Relaxed surfaces of LaPdGe (P63/mmc)

Miller indices refer to the conventional cell with roughly a = 4.4 Å, c = 8.1 Å. A slab's termination, or an adsorbate's site, needn't be the most stable one. Unless it was free, the lattice is the bulk crystal's, which may come from another functional.

A (10-12) slab with Ge2La4 beyond the crystal's formula (Ge18La20Pd16), relaxed in r2SCAN:
54
Lattice="4.341 0 0 0 22.7165 0 0 0 27.8505" pbc="T T F"
La 0 7.243 8.009
Ge 2.171 15.379 7.968
La 2.171 2.059 8.4
Ge 2.171 5.166 8.513
La 0 17.464 8.541
La 2.171 12.171 8.601
Pd 0 14.426 8.705
Ge 2.171 9.138 8.913
Pd 0 4.081 9.216
Ge 0 1.594 10.418
Pd 2.171 7.044 10.396
Pd 2.171 18.586 10.522
Ge 0 12.939 10.726
La 0 21.069 11.116
La 0 9.593 11.208
La 2.171 15.309 11.236
Pd 2.171 0.779 11.391
Ge 0 6.262 11.367
La 2.171 3.895 11.51
Pd 2.171 11.992 11.628
Ge 0 17.89 11.579
Ge 2.171 21.773 13.23
Pd 0 16.16 13.425
Ge 2.171 10.28 13.476
Pd 0 4.733 13.564
La 0 1.404 13.925
La 2.171 6.988 13.904
La 0 12.762 13.925
La 2.171 18.536 13.946
Pd 0 20.791 14.287
Pd 0 9.364 14.426
Ge 2.171 15.243 14.375
Ge 2.171 3.751 14.62
Pd 2.171 13.531 16.222
Ge 0 7.634 16.271
La 2.171 21.628 16.34
Pd 2.171 2.029 16.46
Ge 0 19.262 16.483
La 2.171 10.215 16.615
La 0 15.931 16.643
La 0 4.455 16.734
Ge 0 12.585 17.124
Pd 2.171 6.938 17.329
Ge 0 1.214 17.433
Pd 2.171 18.479 17.454
Pd 0 21.443 18.634
Ge 2.171 16.386 18.937
Pd 0 11.097 19.145
La 2.171 13.353 19.249
La 0 8.06 19.309
Ge 2.171 20.358 19.338
La 2.171 0.748 19.451
La 0 18.281 19.841
Ge 2.171 10.144 19.883

A (10-12) slab with La4Pd2 beyond the crystal's formula (Ge16La20Pd18), relaxed in r2SCAN:
54
Lattice="4.341 0 0 0 22.7165 0 0 0 27.8505" pbc="T T F"
Ge 0 6.698 7.911
La 0 3.51 8.239
La 0 16.256 8.412
La 2.171 8.705 8.451
La 2.171 20.91 8.488
Pd 2.171 5.652 8.664
Ge 0 0.275 8.779
Pd 2.171 1.624 8.906
Pd 2.171 18.008 9.485
Ge 2.171 15.413 10.344
Ge 2.171 3.812 10.496
Pd 0 9.712 10.451
Pd 0 21.132 10.678
La 0 6.309 11.092
La 2.171 12.199 11.065
Pd 0 14.718 11.348
La 2.171 0.611 11.516
Ge 2.171 9.032 11.503
Ge 2.171 20.063 11.533
Pd 0 3.055 11.589
La 0 17.838 11.593
Pd 2.171 7.21 13.239
Ge 0 12.979 13.173
Ge 0 1.503 13.629
Pd 2.171 18.567 13.708
La 0 9.668 13.808
La 2.171 3.892 13.925
La 2.171 15.25 13.925
La 0 20.833 14.042
Pd 2.171 11.934 14.142
Ge 0 6.282 14.221
Pd 2.171 0.574 14.612
Ge 0 17.522 14.678
Pd 0 4.729 16.262
La 2.171 7.174 16.335
Ge 2.171 10.438 16.317
La 0 12.663 16.258
Ge 2.171 21.469 16.347
Pd 0 15.783 16.502
La 0 1.476 16.758
La 2.171 18.302 16.785
Pd 0 9.369 17.173
Ge 2.171 3.973 17.355
Pd 0 20.789 17.399
Ge 2.171 15.088 17.506
Pd 2.171 12.493 18.366
Pd 2.171 6.161 18.945
Ge 0 7.51 19.071
Pd 2.171 2.132 19.186
La 2.171 9.591 19.363
La 0 14.245 19.439
La 2.171 21.796 19.399
La 0 4.274 19.611
Ge 0 1.087 19.939

A (10-12) slab with La2 beyond the crystal's formula (Ge8La10Pd8), relaxed in r2SCAN:
26
Lattice="4.341 0 0 0 11.3583 0 0 0 27.8505" pbc="T T F"
Ge 2.171 4.249 7.948
La 2.171 1.201 8.501
La 0 6.27 8.508
Pd 0 3.208 8.727
Ge 0 1.48 10.629
Pd 2.171 7.273 10.564
La 2.171 3.959 11.195
La 0 9.599 11.285
Pd 2.171 0.677 11.578
Ge 0 6.422 11.555
Pd 0 4.71 13.415
Ge 2.171 10.329 13.445
La 0 1.404 13.925
La 2.171 7.083 13.925
Ge 2.171 3.836 14.405
Pd 0 9.456 14.436
Pd 2.171 2.13 16.272
Ge 0 7.744 16.295
La 0 4.566 16.565
La 2.171 10.206 16.656
Ge 0 1.327 17.221
Pd 2.171 6.893 17.286
Pd 0 10.957 19.123
La 2.171 1.606 19.349
La 0 7.895 19.342
Ge 2.171 9.916 19.903

A (10-12) slab with La4Pd2 beyond the crystal's formula (Ge16La20Pd18), relaxed in r2SCAN:
54
Lattice="8.6821 0 0 0 11.3583 0 0 0 27.8505" pbc="T T F"
Pd 2.171 1.064 8.058
La 6.512 9.452 8.428
La 0.275 3.357 8.501
La 4.066 3.357 8.501
La 2.171 9.318 8.53
Ge 4.435 0.192 8.58
Ge 8.588 0.192 8.58
Pd 6.512 1.671 8.796
Pd 2.171 5.83 8.937
Ge 6.512 3.929 10.309
Pd 0.002 9.784 10.525
Pd 4.339 9.784 10.525
Ge 2.171 4.073 10.808
La 2.171 0.802 11.191
La 0.044 6.474 11.174
La 4.297 6.474 11.174
La 6.512 0.683 11.378
Ge 6.512 8.774 11.465
Pd 4.402 3.233 11.602
Pd 8.622 3.233 11.602
Ge 2.171 8.936 11.593
Pd 6.512 7.139 13.375
Pd 2.171 7.152 13.374
Ge 0.026 1.504 13.471
Ge 4.315 1.504 13.471
La 6.512 3.893 13.83
La 0 9.571 13.925
La 4.341 9.571 13.925
La 2.171 3.891 14.02
Ge 4.367 6.281 14.38
Ge 8.656 6.281 14.38
Pd 2.171 0.645 14.476
Pd 6.512 0.633 14.476
Pd 0.061 4.552 16.248
Pd 4.281 4.552 16.248
Ge 6.512 10.207 16.258
Ge 2.171 10.369 16.385
La 2.171 7.102 16.472
La 4.385 1.311 16.676
La 8.638 1.311 16.676
La 6.512 6.983 16.659
Ge 6.512 3.712 17.042
Pd 4.343 9.359 17.325
Pd 8.68 9.359 17.325
Ge 2.171 3.855 17.541
Pd 6.512 1.954 18.914
Pd 2.171 6.113 19.055
La 4.616 4.427 19.349
La 8.407 4.427 19.349
Ge 0.094 7.593 19.271
Ge 4.247 7.593 19.271
La 6.512 9.825 19.321
La 2.171 9.691 19.423
Pd 6.512 6.72 19.793

A (10-12) slab with La2Pd4 beyond the crystal's formula (Ge8La10Pd12), relaxed in r2SCAN:
30
Lattice="4.341 0 0 0 11.3583 0 0 0 27.8505" pbc="T T F"
La 0 3.745 8.215
Pd 0 7.267 8.159
La 2.171 9.319 8.422
Ge 0 0.376 8.703
Pd 2.171 1.686 8.749
Pd 2.171 5.786 8.856
Ge 2.171 3.78 10.422
Pd 0 9.814 10.493
La 0 6.473 11.064
La 2.171 0.677 11.412
Pd 0 3.202 11.552
Ge 2.171 8.899 11.573
Pd 2.171 7.11 13.319
Ge 0 1.558 13.546
La 2.171 3.892 13.925
La 0 9.571 13.925
Ge 0 6.226 14.304
Pd 2.171 0.675 14.531
Pd 0 4.583 16.298
Ge 2.171 10.244 16.277
La 2.171 7.107 16.438
La 0 1.312 16.787
Ge 2.171 4.005 17.428
Pd 0 9.329 17.357
Pd 2.171 1.999 18.995
Pd 2.171 6.099 19.101
Ge 0 7.409 19.147
La 2.171 9.824 19.429
La 0 4.039 19.636
Pd 0 0.517 19.691

A (10-12) slab with Ge4La2 beyond the crystal's formula (Ge12La10Pd8), relaxed in r2SCAN:
30
Lattice="4.341 0 0 0 11.3583 0 0 0 27.8505" pbc="T T F"
Ge 2.171 1.096 7.857
Ge 0 6.571 7.988
La 0 3.345 8.375
La 2.171 8.888 8.438
Ge 0 11.287 8.571
Pd 2.171 5.678 8.662
Ge 2.171 4.026 10.577
Pd 0 9.781 10.607
La 2.171 0.764 11.199
La 0 6.442 11.205
Pd 0 3.207 11.567
Ge 2.171 8.873 11.571
Ge 0 1.51 13.441
Pd 2.171 7.185 13.457
La 2.171 3.892 13.925
La 0 9.571 13.925
Pd 2.171 0.6 14.394
Ge 0 6.275 14.409
Pd 0 4.577 16.283
Ge 2.171 10.27 16.279
La 0 1.343 16.646
La 2.171 7.02 16.651
Pd 0 9.361 17.244
Ge 2.171 3.758 17.273
Pd 2.171 2.106 19.189
Ge 0 7.856 19.28
La 2.171 10.254 19.413
La 0 4.44 19.476
Ge 0 1.213 19.862
Ge 2.171 6.688 19.994

A (10-12) slab with La2Pd2 beyond the crystal's formula (Ge8La10Pd10), relaxed in r2SCAN:
28
Lattice="4.341 0 0 0 11.3583 0 0 0 27.8505" pbc="T T F"
La 0 3.681 8.311
La 2.171 9.574 8.464
Ge 0 0.346 8.598
Pd 2.171 1.713 8.797
Pd 2.171 5.912 8.994
Ge 2.171 3.821 10.47
Pd 0 9.849 10.538
La 0 6.485 11.105
La 2.171 0.711 11.421
Ge 2.171 8.878 11.517
Pd 0 3.266 11.604
Pd 2.171 7.14 13.323
Ge 0 1.549 13.542
La 2.171 3.892 13.925
La 0 9.571 13.925
Ge 0 6.236 14.309
Pd 2.171 0.645 14.527
Pd 0 4.519 16.246
Ge 2.171 10.265 16.333
La 2.171 7.074 16.43
La 0 1.3 16.746
Pd 0 9.293 17.313
Ge 2.171 3.963 17.381
Pd 2.171 1.873 18.857
Pd 2.171 6.071 19.053
Ge 0 7.438 19.253
La 2.171 9.568 19.387
La 0 4.103 19.539

A (10-12) slab with Ge2La4 beyond the crystal's formula (Ge10La12Pd8), relaxed in r2SCAN:
30
Lattice="4.341 0 0 0 11.3583 0 0 0 29.729" pbc="T T F"
La 0 0.654 8.057
La 2.171 5.635 8.222
Ge 2.171 2.695 8.291
Ge 0 6.643 10.024
Pd 2.171 0.926 10.142
La 0 3.321 10.733
La 2.171 8.985 10.799
Ge 0 11.304 11.046
Pd 2.171 5.783 11.147
Ge 2.171 3.998 12.954
Pd 0 9.741 13.035
La 2.171 0.745 13.449
La 0 6.409 13.459
Ge 2.171 8.797 13.923
Pd 0 3.183 13.951
Ge 0 1.476 15.806
Pd 2.171 7.09 15.778
La 2.171 3.864 16.27
La 0 9.528 16.28
Pd 2.171 0.532 16.694
Ge 0 6.275 16.775
Pd 0 4.49 18.582
Ge 2.171 10.328 18.683
La 0 1.289 18.93
La 2.171 6.952 18.996
Pd 0 9.348 19.587
Ge 2.171 3.63 19.705
Ge 0 7.578 21.438
La 0 4.638 21.507
La 2.171 9.619 21.672

A (10-12) slab with La6Pd6 beyond the crystal's formula (Ge14La20Pd20), relaxed in r2SCAN:
54
Lattice="4.341 0 0 0 22.7165 0 0 0 27.8505" pbc="T T F"
La 0 3.97 8.323
La 2.171 21.34 8.295
Pd 2.171 12.518 8.366
Ge 0 0.652 8.537
La 2.171 9.179 8.645
Ge 0 11.365 8.698
La 0 14.494 8.716
Pd 2.171 1.973 8.788
Pd 2.171 6.071 9.005
Pd 2.171 15.556 10.408
Pd 0 21.283 10.351
Ge 2.171 3.967 10.513
Pd 0 9.793 10.722
La 0 17.826 11.083
Ge 2.171 20.185 11.24
La 2.171 0.76 11.333
La 0 6.57 11.258
La 2.171 12.183 11.355
Pd 0 3.337 11.584
Pd 0 14.528 11.736
Ge 2.171 9.007 11.783
Pd 2.171 18.516 13.179
Ge 0 1.559 13.441
Pd 2.171 7.16 13.464
Ge 0 12.825 13.646
La 0 20.892 13.733
La 2.171 3.892 13.925
La 2.171 15.25 13.925
La 0 9.609 14.118
Ge 0 17.676 14.205
Pd 2.171 0.624 14.386
Ge 0 6.226 14.409
Pd 2.171 11.985 14.672
Pd 0 15.973 16.114
Ge 2.171 21.494 16.068
Pd 0 4.447 16.266
La 2.171 7.025 16.517
La 2.171 18.318 16.496
La 0 1.215 16.593
Ge 2.171 10.316 16.611
La 0 12.675 16.768
Pd 0 20.708 17.129
Ge 2.171 3.818 17.337
Pd 2.171 14.945 17.443
Pd 0 9.218 17.499
Pd 2.171 1.714 18.846
Pd 2.171 5.811 19.062
La 0 16.007 19.135
Ge 0 19.136 19.153
La 2.171 21.322 19.205
Ge 0 7.132 19.314
La 0 3.815 19.528
Pd 2.171 17.983 19.485
La 2.171 9.161 19.556

A (10-12) slab with La6Pd2 beyond the crystal's formula (Ge14La20Pd16), relaxed in r2SCAN:
50
Lattice="4.341 0 0 0 22.7165 0 0 0 27.8505" pbc="T T F"
Ge 2.171 4.209 7.925
La 0 6.213 8.448
La 2.171 1.154 8.54
La 2.171 13.121 8.463
Pd 0 3.165 8.722
La 0 17.936 8.745
Pd 0 14.99 9.011
Pd 2.171 7.251 10.509
Ge 0 12.837 10.536
Pd 2.171 18.701 10.528
Ge 0 1.474 10.654
La 2.171 3.955 11.17
La 0 9.654 11.213
La 2.171 15.428 11.324
La 0 20.976 11.286
Ge 0 6.474 11.501
Pd 2.171 12.163 11.528
Pd 2.171 0.685 11.631
Ge 0 17.773 11.669
Pd 0 4.718 13.343
Ge 2.171 10.41 13.365
Pd 0 16.089 13.55
Ge 2.171 21.632 13.453
La 2.171 7.094 13.835
La 0 1.404 13.925
La 0 12.762 13.925
La 2.171 18.43 14.016
Pd 0 9.435 14.301
Ge 2.171 3.891 14.398
Ge 2.171 15.114 14.485
Pd 0 20.806 14.507
Pd 2.171 2.122 16.219
Ge 0 7.75 16.181
Pd 2.171 13.361 16.322
Ge 0 19.05 16.35
La 2.171 10.096 16.527
La 0 4.548 16.564
La 0 15.87 16.637
La 2.171 21.569 16.681
Ge 0 1.333 17.196
Pd 2.171 6.823 17.322
Ge 0 12.687 17.315
Pd 2.171 18.273 17.341
Pd 0 10.533 18.84
La 0 7.588 19.105
Pd 0 22.358 19.129
La 2.171 1.653 19.31
La 2.171 12.403 19.387
La 0 19.31 19.403
Ge 2.171 21.315 19.925

A (10-12) slab with Ge2La8 beyond the crystal's formula (Ge14La20Pd12), relaxed in r2SCAN:
46
Lattice="8.6821 0 0 0 11.3583 0 0 0 26.9112" pbc="T T F"
La 4.358 0.805 8.139
La 8.665 0.805 8.139
La 6.512 5.823 8.233
Ge 6.512 2.895 8.267
La 2.171 4.967 8.629
Pd 2.171 1.385 9.862
Ge 0.029 6.643 10.023
Ge 4.312 6.643 10.023
Pd 6.512 1.009 10.135
La 2.171 8.999 10.72
La 6.512 9.06 10.701
La 4.487 3.358 10.927
La 8.536 3.358 10.927
Ge 0.062 0.062 11.009
Ge 4.279 0.062 11.009
Pd 2.171 5.713 11.197
Pd 6.512 5.813 11.25
Pd 0.02 9.716 12.874
Pd 4.321 9.716 12.874
Ge 2.171 4.007 13.069
Ge 6.512 4.016 13.15
La 2.171 0.702 13.456
La 6.512 0.702 13.456
La 4.354 6.381 13.456
La 8.67 6.381 13.456
Ge 6.512 8.745 13.762
Ge 2.171 8.755 13.842
Pd 0.02 3.046 14.037
Pd 4.321 3.046 14.037
Pd 6.512 6.949 15.662
Pd 2.171 7.049 15.714
Ge 0.062 1.342 15.902
Ge 4.279 1.342 15.902
La 4.487 9.404 15.984
La 8.536 9.404 15.984
La 6.512 3.701 16.211
La 2.171 3.763 16.191
Pd 6.512 0.394 16.776
Ge 0.029 6.119 16.888
Ge 4.312 6.119 16.888
Pd 2.171 0.018 17.049
La 2.171 7.795 18.282
Ge 6.512 9.867 18.644
La 6.512 6.939 18.679
La 4.358 0.598 18.773
La 8.665 0.598 18.773

A (10-12) slab with Ge4La4 beyond the crystal's formula (Ge10La10Pd6), relaxed in r2SCAN:
26
Lattice="4.341 0 0 0 11.3583 0 0 0 26.9112" pbc="T T F"
La 2.171 5.817 8.031
La 0 0.286 8.106
Ge 2.171 2.613 8.256
Ge 0 8.22 8.268
Pd 2.171 0.898 10.127
Ge 0 6.49 10.078
La 0 3.321 10.636
La 2.171 9 10.628
Ge 0 0.006 11.143
Pd 2.171 5.748 11.182
Ge 2.171 3.997 13.027
Pd 0 9.661 12.995
La 2.171 0.702 13.456
La 0 6.381 13.456
Pd 0 3.101 13.917
Ge 2.171 8.764 13.884
Pd 2.171 7.014 15.73
Ge 0 1.398 15.769
La 2.171 3.762 16.283
La 0 9.441 16.275
Pd 2.171 0.505 16.784
Ge 0 6.272 16.834
Ge 0 4.542 18.643
Ge 2.171 10.149 18.655
La 0 1.117 18.805
La 2.171 6.945 18.88
